Relaxed structures from a DFT study of an adlayer of PtCp on Pt(111)

They can include metastable forms and reference structures, such as a clean host or a free molecule. Learned potentials proposed many of the starting structures, and made any amorphous part.

A slab (C35H35Pt83), relaxed in rev-vdW-DF2 with the first 38 atoms held:
153
Lattice="12.1874 0 0 -6.0937 10.5546 0 0 0 27.5" pbc="T T F"
Pt 0 0 6
Pt 4.811 0.555 6
Pt 9.622 1.111 6
Pt 2.245 1.667 6
Pt 7.056 2.222 6
Pt -0.321 2.777 6
Pt 4.49 3.333 6
Pt 9.301 3.889 6
Pt 1.924 4.444 6
Pt 6.735 5 6
Pt -0.641 5.555 6
Pt 4.169 6.111 6
Pt -3.207 6.666 6
Pt 1.604 7.222 6
Pt 6.414 7.777 6
Pt -0.962 8.333 6
Pt 3.849 8.888 6
Pt -3.528 9.444 6
Pt 1.283 9.999 6
Pt 3.207 0.37 8.283
Pt 8.018 0.926 8.283
Pt 0.641 1.481 8.283
Pt 5.452 2.037 8.283
Pt 10.263 2.592 8.283
Pt 2.886 3.148 8.283
Pt 7.697 3.703 8.283
Pt 0.321 4.259 8.283
Pt 5.132 4.814 8.283
Pt -2.245 5.37 8.283
Pt 2.566 5.925 8.283
Pt 7.377 6.481 8.283
Pt 0 7.036 8.283
Pt 4.811 7.592 8.283
Pt -2.566 8.147 8.283
Pt 2.245 8.703 8.283
Pt -5.132 9.258 8.283
Pt -0.321 9.814 8.283
Pt 4.49 10.369 8.283
Pt 1.613 0.211 10.524
Pt 11.199 1.299 10.516
Pt 8.613 2.428 10.539
Pt -1.321 4.079 10.534
Pt 3.538 4.625 10.541
Pt 0.953 5.729 10.539
Pt 3.203 7.39 10.503
Pt 5.468 9.08 10.5
Pt 6.421 0.734 10.629
Pt 3.866 1.855 10.555
Pt 1.267 2.956 10.55
Pt 6.095 3.534 10.618
Pt 8.337 5.237 10.633
Pt 5.801 6.286 10.566
Pt -1.615 6.873 10.555
Pt -4.145 7.989 10.596
Pt 0.627 8.558 10.6
Pt -1.901 9.642 10.576
Pt 2.839 10.203 10.552
Pt 3.868 8.88 12.729
Pt 12.158 0.038 12.821
Pt 9.616 1.057 12.795
Pt -0.287 2.787 12.818
Pt 9.244 3.814 12.792
Pt 1.915 4.505 12.829
Pt -0.591 5.554 12.776
Pt 4.127 6.13 12.839
Pt 1.618 7.245 12.796
Pt 6.408 7.897 12.822
Pt -3.56 9.582 12.833
Pt 4.807 0.548 12.877
Pt 2.192 1.725 12.867
Pt 6.994 2.15 12.91
Pt 4.488 3.371 12.898
Pt -0.922 8.283 12.941
Pt 6.672 5.099 13.005
Pt -3.27 6.835 13.036
Pt 1.342 9.961 13.238
Pt 10.305 2.499 14.925
Pt -2.192 5.128 14.909
C -1.436 7.967 14.926
H 3.358 9.948 14.894
Pt 2.651 3.244 15.01
Pt 7.8 3.583 15.016
Pt 5.596 6.678 14.961
C -2.921 7.731 14.974
H -3.573 8.617 15.018
Pt 3.292 0.688 15.088
C 2.297 9.797 15.147
Pt 5.958 0.767 15.314
H 1.531 5.591 15.318
H 2.293 7.551 15.301
H -1.111 8.938 15.356
H 5.268 3.874 15.554
C -0.906 6.793 15.682
C 1.897 8.493 15.682
H 11.847 0.139 15.792
H 4.096 5.301 15.829
H 0.146 6.584 15.781
H 4.28 8.71 15.932
C -3.139 6.712 16.011
C 7.823 0.251 16.084
H 0.298 2.711 16.247
C 6.015 3.444 16.209
C 1.912 5.02 16.163
H 6.922 8.668 16.188
H 8.38 1.159 16.336
C 3.313 4.776 16.397
H 8.064 6.511 16.406
C 11.369 0.789 16.525
C 4.815 7.963 16.507
C -0.635 2.236 16.581
C -1.894 6.338 16.621
C 6.241 8.013 16.724
C 1.054 8.67 16.749
H -4.482 10.255 16.677
C 5.728 2.166 16.903
C 2.555 0.154 17.009
C 7.002 4.16 16.953
H 7.038 5.246 16.991
C 0.899 10.071 16.998
H 4.664 1.995 17.131
H -2.217 8.866 17.3
C 1.237 4.819 17.41
H 0.613 7.894 17.371
C 10.606 0.404 17.627
H 0.167 4.9 17.564
H -1.755 5.836 17.576
C 4.245 7.328 17.68
C -2.547 9.833 17.668
H 1.664 2.08 17.797
C -1.349 2.672 17.783
C 3.451 4.422 17.791
H 3.186 7.153 17.846
C 2.388 1.285 17.932
H 4.209 9.944 17.88
H 0.478 10.437 17.924
C 6.503 7.428 17.997
C 6.599 2.206 18.105
C 7.34 3.344 18.117
H -1.433 3.699 18.128
H 4.381 4.148 18.284
C 10.286 1.565 18.395
C 2.184 4.473 18.386
H 7.484 7.336 18.463
C 5.28 7.025 18.568
C -2.148 10.428 18.838
H 6.606 1.468 18.904
H 8.044 3.641 18.893
C 3.23 1.119 19.002
H 9.681 1.567 19.3
H 1.958 4.22 19.422
H 5.163 6.527 19.53
H -1.427 10.02 19.548
H 3.337 1.798 19.847
